Relaxed point defects in SiSe2 (Ibam)

Each is one defect in a periodic cell, named by the atoms that it adds and removes. Nearby atoms may have rearranged, and its site needn't be the most stable one. Unless it was free, the lattice is the bulk crystal's, which may come from another functional.

Bi in place of one Si atom (BiSe32Si15, charge +1), loosely relaxed in r2SCAN+rVV10:
48
Lattice="0 0 -11.6978 -11.9968 0 0 -5.9984 9.575 -5.8489" pbc="T T T"
Bi -6.649 9.455 -16.109
Se -13.788 6.113 -14.756
Se -10.651 8.393 -14.655
Se -7.671 5.908 -14.466
Se -16.794 8.391 -14.547
Si -15.001 4.839 -13.297
Si -8.974 4.772 -12.968
Se -10.862 1.11 -11.762
Se -13.656 3.683 -11.847
Se -4.315 5.984 -11.823
Se -4.679 1.223 -11.715
Se -13.207 8.374 -11.727
Se -7.212 8.331 -11.607
Se -7.734 3.559 -11.482
Se -10.256 6.016 -11.537
Si -14.974 4.834 -10.381
Si -5.963 0.002 -10.263
Si -9.025 4.805 -10.07
Se -4.254 3.64 -8.903
Se -13.688 6.043 -8.923
Se -7.27 1.164 -8.789
Se -16.567 8.41 -8.845
Se -10.617 8.416 -8.801
Se -10.281 3.58 -8.62
Se -7.632 5.885 -8.525
Se -1.483 1.447 -8.278
Si -14.977 4.867 -7.461
Si -6.002 9.531 -7.502
Si -5.939 0.011 -7.334
Si -11.989 0.038 -7.193
Si -9.006 4.686 -7.086
Se -7.52 8.016 -6.523
Se -13.64 3.742 -5.972
Se -4.316 6.017 -6
Se -10.592 1.208 -5.853
Se -4.666 1.222 -5.88
Se -13.23 8.383 -5.891
Se -7.699 3.505 -5.657
Se -10.313 5.86 -5.644
Si -15.024 4.86 -4.516
Si -11.892 0.016 -4.416
Si -5.935 0.008 -4.416
Si -8.987 4.697 -4.184
Se -4.25 3.605 -3.061
Se -1.207 1.276 -3.049
Se -7.244 1.171 -2.945
Se -10.278 3.55 -2.697
Si -5.934 0.002 -1.493

Bi in place of one Si atom (BiSe32Si15, charge -1), relaxed in r2SCAN+rVV10:
48
Lattice="0 0 -11.6978 -11.9968 0 0 -5.9984 9.575 -5.8489" pbc="T T T"
Se -7.724 6.183 -14.956
Se -10.795 8.451 -14.601
Se -13.646 5.756 -14.313
Se -16.643 7.829 -13.945
Si -8.989 4.945 -13.514
Si -5.965 9.386 -13.035
Si -2.99 4.629 -12.838
Se -10.537 1.77 -12.463
Se -7.618 3.848 -12.036
Se -10.334 6.053 -12.017
Se -4.8 1.124 -11.727
Se -13.45 8.393 -11.727
Se -7.489 8.43 -11.642
Se -13.708 3.402 -11.396
Se -4.252 5.821 -11.354
Si -8.97 4.943 -10.566
Si -6.1 0.001 -10.238
Bi -10.931 0.172 -10.155
Si -6.114 9.538 -10.213
Si -2.988 4.592 -9.925
Se -10.271 3.715 -9.134
Se -7.718 6.121 -9.062
Se -7.399 1.226 -8.804
Se -16.759 8.336 -8.846
Se -10.886 8.365 -8.809
Se -1.005 1.163 -8.662
Se -4.282 3.421 -8.459
Se -13.723 5.822 -8.471
Si -9.016 4.911 -7.646
Si -6.144 0.025 -7.3
Si -12.153 9.552 -7.326
Si -3 4.629 -7
Se -7.737 3.74 -6.168
Se -10.298 6.139 -6.208
Se -4.89 1.219 -5.814
Se -13.409 8.359 -5.815
Se -6.833 8.499 -5.791
Se -10.769 1.167 -5.74
Se -13.705 3.423 -5.567
Se -4.265 5.834 -5.53
Si -9.001 4.988 -4.725
Si -6.187 -0.001 -4.39
Si -2.97 4.622 -4.088
Se -10.253 3.752 -3.297
Se -1.476 1.07 -2.923
Se -7.462 1.175 -2.909
Se -4.325 3.507 -2.628
Si -11.877 0.179 -1.547

P in place of one Se atom (PSe31Si16, charge +1), loosely relaxed in r2SCAN+rVV10:
48
Lattice="0 0 -11.6978 -11.9968 0 0 -5.9984 9.575 -5.8489" pbc="T T T"
Si -17.276 9.295 -16.065
Se -11.443 8.45 -14.763
Se -13.649 5.395 -14.669
Se -7.964 6.725 -14.51
Se -16.22 8.049 -14.476
Si -2.923 4.157 -13.246
Si -17.436 9.503 -13.158
Si -9.112 5.372 -13.072
Se -13.709 2.906 -11.76
Se -4.204 5.373 -11.809
P -9.894 0.826 -11.694
Se -5.378 1.386 -11.689
Se -13.693 8.267 -11.685
Se -6.761 8.374 -11.686
Se -7.782 4.223 -11.623
Se -10.496 6.438 -11.595
Si -2.959 4.18 -10.32
Si -9.104 5.347 -10.15
Si -17.413 9.512 -10.242
Si -6.655 0.323 -10.145
Se -12.57 1.08 -8.916
Se -13.666 5.416 -8.917
Se -16.193 8.067 -8.92
Se -4.235 3.044 -8.807
Se -7.898 6.664 -8.724
Se -7.771 1.52 -8.601
Se -10.243 4.066 -8.647
Se -11.425 8.458 -8.624
Si -2.889 4.239 -7.396
Si -6.563 0.039 -7.289
Si -17.268 9.303 -7.335
Si -9.061 5.391 -7.231
Se -13.597 3.029 -5.954
Se -5.171 1.134 -5.858
Se -10.32 1.308 -5.863
Se -4.104 5.48 -5.92
Se -6.601 8.191 -5.856
Se -14.167 8.799 -5.853
Se -10.43 6.528 -5.785
Se -7.733 4.289 -5.739
Si -2.879 4.212 -4.476
Si -6.543 0.046 -4.404
Si -9.097 5.409 -4.296
Se -7.744 1.535 -3.093
Se -4.171 2.976 -3.054
Se -10.254 4.081 -2.858
Se -12.549 1.093 -2.793
Si -6.645 0.33 -1.546

P in place of one Se atom (PSe31Si16, atomic moments summing to 0.5 μB), relaxed in r2SCAN+rVV10:
48
Lattice="0 0 -11.6978 -11.9968 0 0 -5.9984 9.575 -5.8489" pbc="T T T"
Si -12.023 9.533 -16.106
Se -7.701 6.01 -14.678
Se -10.732 8.301 -14.68
Se -16.654 8.552 -14.68
Se -13.761 5.959 -14.566
Si -8.96 4.769 -13.229
Si -11.979 9.495 -13.183
Si -3.044 4.759 -13.11
Se -7.654 3.578 -11.782
Se -10.263 5.928 -11.755
Se -4.723 1.136 -11.716
P -10.961 1.48 -11.664
Se -13.748 3.549 -11.656
Se -13.271 8.311 -11.717
Se -7.128 8.357 -11.661
Se -4.299 5.949 -11.624
Si -8.945 4.754 -10.307
Si -11.973 9.5 -10.262
Si -12.051 0.154 -10.231
Si -3.022 4.74 -10.168
Se -7.675 5.983 -8.856
Se -7.263 1.156 -8.764
Se -10.204 3.553 -8.828
Se -10.722 8.312 -8.767
Se -1.347 1.224 -8.663
Se -4.319 3.554 -8.713
Se -13.72 5.922 -8.712
Se -16.653 8.545 -8.644
Si -8.938 4.782 -7.379
Si -11.939 0.064 -7.288
Si -3.032 4.75 -7.251
Si -12.018 9.539 -7.338
Se -4.659 1.081 -5.877
Se -7.633 3.625 -5.906
Se -10.263 5.953 -5.93
Se -13.36 8.397 -5.877
Se -10.672 1.27 -5.814
Se -13.751 3.569 -5.775
Se -4.323 5.963 -5.806
Se -7.302 8.448 -5.811
Si -8.955 4.798 -4.456
Si -11.936 0.063 -4.337
Si -3.056 4.769 -4.331
Se -7.261 1.159 -2.984
Se -1.341 1.222 -2.954
Se -10.234 3.582 -3.007
Se -4.351 3.583 -2.869
Si -12.046 0.144 -1.393

N in place of one Se atom (NSe31Si16, charge +1), loosely relaxed in r2SCAN+rVV10:
48
Lattice="0 0 -11.6978 -11.9968 0 0 -5.9984 9.575 -5.8489" pbc="T T T"
Si -6.189 9.44 -16.038
Se -16.752 8.343 -14.7
Se -13.726 6.066 -14.566
Se -10.667 8.445 -14.628
Se -7.523 5.895 -14.36
Si -14.982 4.777 -13.156
Si -6.004 9.523 -13.168
Si -9.122 4.763 -13.142
N -11.749 0.354 -11.703
Se -4.779 1.294 -11.691
Se -8.164 3.287 -11.687
Se -13.682 3.58 -11.706
Se -4.335 5.895 -11.69
Se -10.335 6.036 -11.687
Se -7.278 8.337 -11.69
Se -13.233 8.372 -11.689
Si -5.981 9.542 -10.254
Si -6 0.026 -10.237
Si -14.976 4.765 -10.239
Si -9.116 4.767 -10.232
Se -7.518 5.892 -9.007
Se -7.326 1.16 -8.76
Se -1.329 1.164 -8.754
Se -13.712 6.047 -8.83
Se -10.646 8.462 -8.763
Se -4.188 3.56 -8.719
Se -16.716 8.375 -8.72
Se -10.335 3.852 -8.511
Si -8.702 4.92 -7.357
Si -6.148 9.478 -7.388
Si -5.983 0.019 -7.306
Si -14.915 4.838 -7.315
Se -10.68 1.125 -5.878
Se -4.704 1.237 -5.858
Se -4.231 6.009 -5.854
Se -7.618 8.126 -5.871
Se -13.222 8.348 -5.855
Se -13.553 3.737 -5.84
Se -7.538 3.688 -5.835
Se -9.612 6.522 -5.836
Si -5.968 0.024 -4.391
Si -14.926 4.849 -4.38
Si -8.702 4.924 -4.316
Se -10.342 3.851 -3.168
Se -1.291 1.203 -2.964
Se -4.201 3.577 -2.973
Se -7.309 1.172 -2.941
Si -5.991 0.035 -1.459

N in place of one Se atom (NSe63Si32, charge -1), loosely relaxed in r2SCAN+rVV10:
96
Lattice="0 9.575 -11.6978 0 9.575 11.6978 11.9968 9.575 0" pbc="T T T"
Si 11.963 19.177 -10.468
Se 1.313 8.466 -8.934
Se 10.716 20.351 -8.879
Se 10.261 15.562 -8.79
Se 1.681 13.139 -8.745
Si 0.017 9.589 -7.467
Si 2.98 14.346 -7.314
Si 9.004 14.359 -7.314
Se 10.754 17.936 -5.962
Se 1.278 10.767 -5.925
Se 10.29 13.164 -5.85
Se 7.301 10.736 -5.845
Se 4.278 13.163 -5.848
Se 1.714 15.561 -5.85
Se 7.721 15.556 -5.846
Se 4.707 17.947 -5.846
Si 0.005 9.557 -4.479
Si 6.006 9.55 -4.382
Si 2.999 14.365 -4.389
Si 9.007 14.359 -4.389
Si 6.002 19.134 -4.385
Se 1.29 8.38 -2.98
Se 10.705 20.298 -2.982
Se 4.275 5.928 -2.889
Se 7.29 8.36 -2.919
Se 4.721 10.751 -2.925
Se 1.712 13.172 -2.927
Se 7.708 13.183 -2.927
Se 10.306 15.544 -2.931
Se 4.287 15.553 -2.925
Se 7.276 17.94 -2.914
Se 4.71 20.33 -2.934
Se 7.716 22.726 -2.948
Si 2.959 4.728 -1.455
Si 0 9.554 -1.504
Si 6.006 9.558 -1.459
Si 2.996 14.365 -1.458
Si 9.017 14.356 -1.465
Si 5.982 19.137 -1.46
Si 8.981 23.924 -1.468
N 0.704 0.86 -0.019
Se 4.178 3.471 0.007
Se 1.709 5.962 0.005
Se 4.709 8.372 0.001
Se 1.279 10.74 -0.018
Se 7.297 10.742 0.005
Se 4.286 13.171 0.003
Se 10.302 13.155 -0.01
Se 7.729 15.55 -0.005
Se 1.714 15.558 0.003
Se 10.72 17.945 -0.015
Se 4.666 17.975 0.001
Se 7.277 20.319 0.004
Se 10.295 22.757 -0.006
Se 7.639 25.05 -0.006
Se 10.593 27.353 -0.019
Si 2.958 4.729 1.467
Si 0.001 9.557 1.47
Si 6.003 9.557 1.465
Si 2.998 14.366 1.465
Si 9.02 14.352 1.451
Si 5.979 19.137 1.465
Si 8.98 23.922 1.456
Se 4.278 5.926 2.901
Se 1.288 8.375 2.942
Se 7.284 8.355 2.924
Se 4.72 10.752 2.932
Se 1.715 13.171 2.934
Se 7.711 13.184 2.915
Se 10.307 15.543 2.917
Se 4.286 15.557 2.933
Se 7.275 17.939 2.918
Se 4.712 20.332 2.94
Se 7.714 22.727 2.936
Se 10.716 20.308 2.952
Si 6.006 9.549 4.389
Si 0.012 9.556 4.444
Si 3.002 14.364 4.397
Si 9.009 14.362 4.378
Si 6.002 19.134 4.391
Se 10.297 13.167 5.838
Se 7.725 15.557 5.839
Se 7.304 10.734 5.851
Se 1.294 10.757 5.889
Se 4.292 13.173 5.857
Se 1.713 15.554 5.859
Se 4.708 17.945 5.852
Se 10.748 17.947 5.924
Si 2.983 14.343 7.324
Si 9.009 14.357 7.303
Si 0.022 9.59 7.43
Se 1.69 13.13 8.756
Se 10.264 15.563 8.78
Se 10.718 20.351 8.841
Se 1.318 8.469 8.898
Si 11.964 19.177 10.43

Cd in place of one Si atom (CdSe32Si15, charge -2), relaxed in r2SCAN+rVV10:
48
Lattice="0 0 -11.6978 -11.9968 0 0 -5.9984 9.575 -5.8489" pbc="T T T"
Se -7.751 6.066 -14.828
Se -10.708 8.385 -14.621
Se -13.646 5.927 -14.502
Se -16.548 8.339 -14.236
Si -8.944 4.812 -13.336
Si -14.974 4.821 -13.003
Se -10.609 1.351 -12.052
Se -7.582 3.73 -11.852
Se -10.292 5.953 -11.879
Se -4.679 1.153 -11.713
Se -13.329 8.432 -11.717
Se -7.28 8.365 -11.654
Se -13.736 3.566 -11.546
Se -4.203 6.077 -11.546
Si -8.965 4.826 -10.395
Cd -11.957 0.041 -10.212
Si -5.983 0.001 -10.241
Si -12.013 9.57 -10.241
Si -3.006 4.794 -10.094
Se -10.225 3.545 -8.985
Se -7.798 6.094 -8.901
Se -7.253 1.22 -8.791
Se -16.71 8.357 -8.842
Se -10.742 8.353 -8.787
Se -4.381 3.672 -8.654
Se -13.69 5.914 -8.593
Se -1.398 1.352 -8.434
Si -9.036 4.798 -7.49
Si -5.996 0.013 -7.316
Si -11.99 0.057 -7.269
Si -12.003 9.558 -7.314
Si -5.99 9.559 -7.314
Si -3.046 4.763 -7.151
Se -7.32 8.207 -6.128
Se -7.689 3.658 -6.032
Se -10.409 5.866 -6.006
Se -4.693 1.164 -5.838
Se -13.298 8.397 -5.835
Se -10.764 1.301 -5.738
Se -13.811 3.501 -5.705
Se -4.273 6.023 -5.69
Si -9.013 4.792 -4.548
Si -0.03 0.012 -4.368
Si -3.009 4.786 -4.247
Se -10.182 3.524 -3.057
Se -7.291 1.184 -2.917
Se -1.344 1.175 -2.936
Se -4.324 3.664 -2.747

Cd in place of one Si atom (CdSe32Si15), loosely relaxed in r2SCAN+rVV10:
48
Lattice="0 0 -11.6978 -11.9968 0 0 -5.9984 9.575 -5.8489" pbc="T T T"
Si -11.963 9.553 -16.039
Se -16.905 8.885 -15.159
Se -7.707 5.947 -14.836
Se -10.653 8.274 -14.659
Se -13.69 6.111 -14.359
Si -8.962 4.652 -13.426
Si -11.819 9.532 -13.102
Si -14.963 4.884 -12.91
Se -7.708 3.437 -11.953
Se -10.328 5.773 -11.98
Se -7.013 8.354 -11.836
Se -4.648 1.261 -11.576
Se -13.078 8.352 -11.612
Se -13.727 3.618 -11.458
Se -4.206 6.108 -11.442
Se -10.993 0.819 -11.197
Si -9.017 4.627 -10.505
Cd -2.128 0.035 -10.32
Si -11.759 9.569 -10.199
Si -14.964 4.87 -9.986
Se -7.774 5.932 -9.121
Se -10.222 3.435 -8.975
Se -7.189 1.129 -8.669
Se -16.618 8.37 -8.722
Se -10.478 8.415 -8.701
Se -4.376 3.838 -8.517
Se -13.592 5.971 -8.532
Se -1.728 1.613 -8.345
Si -8.956 4.725 -7.58
Si -12.117 0.304 -7.514
Si -6.082 9.287 -7.164
Si -14.967 4.894 -7.055
Se -7.595 7.894 -6.301
Se -7.546 3.657 -6.128
Se -10.341 5.777 -6.091
Se -10.695 1.292 -5.962
Se -13.201 8.434 -5.878
Se -4.462 1.125 -5.849
Se -13.723 3.693 -5.561
Se -4.23 6.142 -5.617
Si -8.921 4.722 -4.649
Si -11.843 0.015 -4.413
Si -14.981 4.934 -4.131
Se -10.159 3.434 -3.234
Se -7.061 1.224 -2.926
Se -1.063 1.193 -2.825
Se -4.268 3.725 -2.682
Si -5.825 0.015 -1.447

Cd in place of one Si atom (CdSe32Si15, charge +2), relaxed in r2SCAN+rVV10:
48
Lattice="0 0 -11.6978 -11.9968 0 0 -5.9984 9.575 -5.8489" pbc="T T T"
Se -17.158 8.397 -15.294
Se -7.78 5.92 -14.586
Se -13.911 6.293 -14.575
Se -10.702 8.458 -14.615
Si -6.316 9.298 -13.411
Si -9.122 4.683 -13.222
Si -15.035 4.951 -13.119
Se -10.614 1.483 -12.102
Se -7.794 3.498 -11.763
Se -7.256 7.899 -11.808
Se -4.693 1.302 -11.658
Se -13.496 3.925 -11.72
Se -10.366 5.868 -11.713
Se -13.229 8.43 -11.648
Se -4.262 6.006 -11.517
Cd -12.758 1.469 -10.555
Si -9.048 4.689 -10.272
Si -5.977 9.137 -10.34
Si -5.999 0.112 -10.202
Si -14.835 4.898 -10.122
Se -7.689 5.885 -8.885
Se -16.512 8.192 -8.821
Se -7.287 1.257 -8.706
Se -10.286 3.524 -8.744
Se -4.089 3.607 -8.732
Se -10.674 8.48 -8.722
Se -13.506 5.985 -8.629
Se -1.943 1.082 -8.308
Si -5.969 0.072 -7.263
Si -8.974 4.792 -7.347
Si -17.714 9.415 -7.28
Si -14.808 4.751 -7.207
Se -10.827 0.755 -6.113
Se -10.179 6.135 -5.951
Se -7.726 3.605 -5.862
Se -4.246 5.91 -5.874
Se -4.653 1.248 -5.811
Se -13.285 8.507 -5.817
Se -13.578 3.63 -5.645
Se -6.803 8.283 -5.409
Si -9.043 4.836 -4.452
Si -5.962 0.081 -4.348
Si -14.971 4.853 -4.316
Se -10.412 3.621 -3.086
Se -1.334 0.589 -2.912
Se -7.285 1.262 -2.91
Se -4.214 3.619 -2.823
Si -5.982 0.106 -1.435

Cd in place of one Si atom (CdSe32Si15, charge -1, atomic moments summing to 0.6 μB), relaxed in r2SCAN+rVV10:
48
Lattice="0 0 -11.6978 -11.9968 0 0 -5.9984 9.575 -5.8489" pbc="T T T"
Se -7.741 6.054 -14.831
Se -10.699 8.397 -14.622
Se -13.66 5.949 -14.483
Se -16.588 8.361 -14.244
Si -8.955 4.813 -13.345
Si -14.969 4.811 -12.993
Se -10.597 1.306 -12.086
Se -7.605 3.705 -11.87
Se -10.298 5.955 -11.888
Se -4.682 1.161 -11.712
Se -7.287 8.339 -11.667
Se -13.319 8.421 -11.713
Se -13.718 3.573 -11.534
Se -4.219 6.041 -11.531
Si -8.979 4.809 -10.413
Si -5.985 0.005 -10.239
Cd -12.002 0.074 -10.231
Si -6.012 9.55 -10.24
Si -2.998 4.785 -10.075
Se -10.241 3.547 -8.987
Se -7.787 6.06 -8.928
Se -16.679 8.329 -8.877
Se -7.271 1.208 -8.786
Se -10.738 8.365 -8.787
Se -4.374 3.663 -8.638
Se -13.689 5.921 -8.583
Se -1.454 1.342 -8.442
Si -9.034 4.793 -7.5
Si -5.962 9.512 -7.355
Si -5.997 0.013 -7.313
Si -0.047 0.066 -7.278
Si -12.005 9.566 -7.315
Si -3.043 4.767 -7.143
Se -7.291 8.17 -6.159
Se -7.697 3.646 -6.041
Se -10.387 5.896 -6.022
Se -4.7 1.178 -5.837
Se -10.779 1.286 -5.768
Se -13.299 8.4 -5.835
Se -13.795 3.531 -5.684
Se -4.284 6.011 -5.681
Si -9.008 4.802 -4.565
Si -6.016 0.002 -4.39
Si -3.01 4.795 -4.228
Se -10.209 3.558 -3.082
Se -1.33 1.128 -2.948
Se -7.298 1.189 -2.92
Se -4.309 3.646 -2.738

Cd in place of one Si atom (CdSe32Si15, charge +1, atomic moments summing to 0.7 μB), relaxed in r2SCAN+rVV10:
48
Lattice="0 0 -11.6978 -11.9968 0 0 -5.9984 9.575 -5.8489" pbc="T T T"
Se -17.176 8.446 -15.229
Se -7.785 5.955 -14.699
Se -10.719 8.382 -14.576
Se -13.877 6.219 -14.537
Si -6.328 9.42 -13.366
Si -9.07 4.689 -13.307
Si -15.065 4.93 -13.087
Se -10.415 1.444 -12.158
Se -7.671 3.603 -11.844
Se -10.384 5.823 -11.819
Se -7.345 8.045 -11.796
Se -13.624 3.833 -11.659
Se -4.674 1.214 -11.634
Se -13.26 8.395 -11.627
Se -4.299 6.023 -11.517
Cd -12.327 1.598 -10.398
Si -9.007 4.722 -10.374
Si -5.998 9.182 -10.305
Si -5.986 0.032 -10.181
Si -14.936 4.867 -10.092
Se -10.222 3.513 -8.858
Se -7.726 5.953 -8.943
Se -16.576 8.157 -8.795
Se -7.292 1.195 -8.712
Se -4.249 3.651 -8.686
Se -10.689 8.425 -8.724
Se -13.572 5.925 -8.608
Se -1.82 1.293 -8.333
Si -8.971 4.799 -7.424
Si -5.988 0.013 -7.254
Si -14.913 4.746 -7.179
Si -17.693 9.449 -7.239
Se -10.773 0.756 -6.053
Se -7.698 3.618 -5.959
Se -10.238 6.064 -6.016
Se -4.685 1.208 -5.804
Se -4.28 5.953 -5.813
Se -13.274 8.432 -5.804
Se -13.686 3.591 -5.637
Se -6.81 8.397 -5.364
Si -9.029 4.813 -4.533
Si -5.979 0.037 -4.335
Si -15.017 4.847 -4.278
Se -10.338 3.56 -3.147
Se -1.3 0.676 -2.859
Se -7.28 1.221 -2.88
Se -4.282 3.634 -2.796
Si -5.978 0.046 -1.414

Cr in place of one Si atom (CrSe32Si15, charge +2, atomic moments summing to 1.8 μB), relaxed in r2SCAN+rVV10:
48
Lattice="0 0 -11.6978 -11.9968 0 0 -5.9984 9.575 -5.8489" pbc="T T T"
Cr -6.043 9.565 -16.131
Se -16.748 8.328 -14.698
Se -13.768 6.081 -14.589
Se -10.655 8.424 -14.622
Se -7.672 5.909 -14.543
Si -6.031 9.539 -13.203
Si -9.026 4.725 -13.13
Si -3.017 4.814 -13.15
Se -4.706 1.216 -11.701
Se -10.759 1.252 -11.7
Se -7.784 3.488 -11.661
Se -13.659 3.663 -11.713
Se -10.317 5.922 -11.675
Se -4.365 5.904 -11.661
Se -13.246 8.36 -11.692
Se -7.305 8.354 -11.73
Si -5.983 0.007 -10.237
Si -9.03 4.738 -10.208
Si -14.985 4.782 -10.223
Se -7.312 1.153 -8.77
Se -1.357 1.165 -8.822
Se -7.686 5.938 -8.803
Se -13.723 6.033 -8.787
Se -16.693 8.422 -8.784
Se -10.664 8.408 -8.772
Se -4.193 3.529 -8.738
Se -10.317 3.615 -8.688
Si -5.984 0.002 -7.307
Si -14.953 4.808 -7.301
Si -8.966 4.811 -7.281
Se -10.72 1.17 -5.931
Se -4.712 1.219 -5.851
Se -4.309 5.964 -5.864
Se -13.26 8.38 -5.853
Se -7.323 8.363 -5.898
Se -7.68 3.606 -5.829
Se -13.615 3.707 -5.815
Se -10.203 6.052 -5.811
Si -5.975 0.004 -4.385
Si -0.007 0 -4.43
Si -14.984 4.837 -4.377
Si -8.966 4.792 -4.361
Se -1.308 1.201 -2.963
Se -7.287 1.179 -2.929
Se -10.314 3.601 -2.948
Se -4.249 3.591 -2.935
Si -5.98 0.005 -1.469
Si -0.017 0.025 -1.503

Cr in place of one Si atom (CrSe32Si15, atomic moments summing to 1.9 μB), relaxed in r2SCAN+rVV10:
48
Lattice="0 0 -11.6978 -11.9968 0 0 -5.9984 9.575 -5.8489" pbc="T T T"
Cr -6.001 9.571 -16.105
Se -13.72 6.009 -14.614
Se -7.703 5.974 -14.594
Se -10.685 8.403 -14.62
Se -16.728 8.352 -14.547
Si -14.997 4.802 -13.153
Si -9 4.765 -13.154
Si -6.008 9.568 -13.136
Se -10.735 1.229 -11.808
Se -4.7 1.186 -11.698
Se -13.7 3.599 -11.707
Se -7.727 3.561 -11.686
Se -10.296 5.954 -11.694
Se -4.293 5.971 -11.676
Se -13.278 8.378 -11.697
Se -7.289 8.357 -11.685
Si -5.994 -0.001 -10.235
Si -14.988 4.777 -10.232
Si -9.007 4.769 -10.228
Se -7.303 1.172 -8.773
Se -4.256 3.564 -8.765
Se -13.707 5.977 -8.771
Se -7.712 5.974 -8.787
Se -16.706 8.374 -8.809
Se -10.697 8.391 -8.774
Se -1.294 1.196 -8.701
Se -10.285 3.591 -8.747
Si -5.997 0 -7.308
Si -14.987 4.782 -7.304
Si -8.99 4.801 -7.305
Se -7.282 8.362 -5.963
Se -4.286 5.987 -5.857
Se -10.716 1.206 -5.847
Se -4.714 1.199 -5.848
Se -13.696 3.615 -5.828
Se -7.698 3.61 -5.845
Se -10.254 6.016 -5.836
Se -13.286 8.388 -5.849
Si -5.995 0 -4.386
Si -0.004 -0.001 -4.402
Si -14.998 4.808 -4.382
Si -8.985 4.799 -4.378
Se -1.295 1.214 -2.967
Se -7.29 1.185 -2.924
Se -10.28 3.591 -2.938
Se -4.286 3.612 -2.921
Si -5.995 0.001 -1.465
Si -0.007 0.007 -1.52

Cr in place of one Si atom (CrSe32Si15, charge -2, atomic moments summing to 3.3 μB), relaxed in r2SCAN+rVV10:
48
Lattice="0 0 -11.6978 -11.9968 0 0 -5.9984 9.575 -5.8489" pbc="T T T"
Cr -17.938 9.547 -16.08
Se -13.658 5.96 -14.605
Se -7.755 6.018 -14.65
Se -10.682 8.407 -14.625
Se -16.73 8.184 -14.379
Si -8.992 4.762 -13.197
Si -14.991 4.835 -13.124
Se -10.791 1.393 -11.916
Se -4.698 1.184 -11.702
Se -13.74 3.57 -11.689
Se -7.649 3.647 -11.72
Se -10.315 5.923 -11.737
Se -13.284 8.386 -11.705
Se -7.324 8.39 -11.681
Se -4.234 6.063 -11.648
Si -8.977 4.8 -10.252
Si -5.992 0.004 -10.236
Si -3 4.781 -10.216
Si -11.996 9.571 -10.236
Se -7.293 1.18 -8.771
Se -10.236 3.564 -8.801
Se -4.324 3.613 -8.759
Se -7.75 6.067 -8.795
Se -16.706 8.399 -8.818
Se -10.706 8.384 -8.774
Se -13.675 5.915 -8.731
Se -1.236 1.367 -8.603
Si -5.991 0.002 -7.312
Si -0.008 0.002 -7.344
Si -3 4.745 -7.275
Si -8.996 4.815 -7.349
Si -6.018 9.569 -7.292
Se -7.21 8.172 -6.028
Se -7.682 3.647 -5.885
Se -10.34 5.931 -5.869
Se -10.725 1.203 -5.812
Se -4.708 1.19 -5.844
Se -13.754 3.511 -5.813
Se -4.249 6.011 -5.84
Se -13.294 8.399 -5.845
Si -0.029 0.001 -4.395
Si -14.983 4.795 -4.372
Si -9.007 4.786 -4.407
Se -1.346 1.164 -2.954
Se -10.23 3.515 -2.958
Se -7.293 1.181 -2.926
Se -4.319 3.672 -2.884
Si -5.998 0 -1.462

Cr in place of one Si atom (CrSe32Si15, charge -1, atomic moments summing to 2.6 μB), relaxed in r2SCAN+rVV10:
48
Lattice="0 0 -11.6978 -11.9968 0 0 -5.9984 9.575 -5.8489" pbc="T T T"
Cr -17.983 9.57 -16.106
Se -13.691 5.98 -14.615
Se -7.725 5.998 -14.598
Se -10.697 8.393 -14.619
Se -16.693 8.334 -14.485
Si -8.995 4.76 -13.159
Si -6.016 9.558 -13.161
Si -14.994 4.809 -13.146
Se -10.706 1.248 -11.875
Se -4.704 1.191 -11.695
Se -13.722 3.577 -11.705
Se -7.691 3.598 -11.682
Se -10.312 5.927 -11.698
Se -4.263 6.009 -11.672
Se -7.288 8.342 -11.672
Se -13.284 8.389 -11.696
Si -6.007 9.573 -10.255
Si -5.992 0 -10.234
Si -14.989 4.778 -10.233
Si -9.002 4.773 -10.223
Se -7.291 1.183 -8.773
Se -10.267 3.572 -8.751
Se -4.286 3.598 -8.765
Se -13.687 5.953 -8.766
Se -7.737 6.009 -8.781
Se -16.708 8.376 -8.823
Se -10.693 8.394 -8.774
Se -1.332 1.195 -8.65
Si -5.996 0.002 -7.31
Si -14.987 4.779 -7.298
Si -8.994 4.803 -7.308
Se -7.313 8.356 -6.018
Se -4.266 6.008 -5.854
Se -10.731 1.213 -5.843
Se -4.706 1.192 -5.848
Se -13.722 3.579 -5.827
Se -7.681 3.634 -5.847
Se -10.292 5.976 -5.834
Se -13.279 8.386 -5.849
Si -5.993 0.002 -4.385
Si -14.993 4.807 -4.384
Si -8.989 4.796 -4.374
Se -1.302 1.216 -2.987
Se -7.288 1.183 -2.921
Se -10.249 3.551 -2.936
Se -4.302 3.639 -2.916
Si -5.991 0.001 -1.461
Si -0.013 0.012 -1.503

Cr in place of one Si atom (CrSe32Si15, charge +1, atomic moments summing to 1.1 μB), loosely relaxed in r2SCAN+rVV10:
48
Lattice="0 0 -11.6978 -11.9968 0 0 -5.9984 9.575 -5.8489" pbc="T T T"
Cr -6.024 9.554 -16.124
Se -16.752 8.291 -14.687
Se -13.806 6.105 -14.575
Se -10.662 8.42 -14.619
Se -7.643 5.885 -14.525
Si -6.013 9.526 -13.195
Si -9.036 4.733 -13.125
Si -3.038 4.805 -13.15
Se -10.73 1.239 -11.695
Se -4.704 1.206 -11.7
Se -7.828 3.46 -11.659
Se -13.669 3.64 -11.735
Se -10.293 5.963 -11.669
Se -13.253 8.363 -11.693
Se -7.293 8.352 -11.717
Se -4.383 5.87 -11.64
Si -17.983 9.563 -10.266
Si -5.986 0.004 -10.237
Si -9.037 4.744 -10.204
Si -14.973 4.755 -10.225
Se -7.313 1.155 -8.773
Se -1.328 1.165 -8.809
Se -7.652 5.907 -8.806
Se -13.72 6.026 -8.801
Se -16.69 8.396 -8.77
Se -10.666 8.407 -8.773
Se -4.146 3.484 -8.726
Se -10.336 3.647 -8.677
Si -5.989 0.004 -7.306
Si -14.925 4.796 -7.303
Si -8.951 4.814 -7.279
Se -10.695 1.145 -5.921
Se -4.305 5.953 -5.888
Se -13.264 8.378 -5.855
Se -7.318 8.366 -5.897
Se -4.711 1.213 -5.85
Se -7.699 3.582 -5.821
Se -13.595 3.72 -5.792
Se -10.147 6.1 -5.811
Si -5.979 0.001 -4.386
Si -14.99 4.846 -4.377
Si -8.952 4.805 -4.356
Se -1.273 1.21 -2.954
Se -10.34 3.645 -2.956
Se -7.291 1.174 -2.928
Se -4.251 3.582 -2.95
Si -11.994 0.021 -1.49
Si -5.981 0.003 -1.469
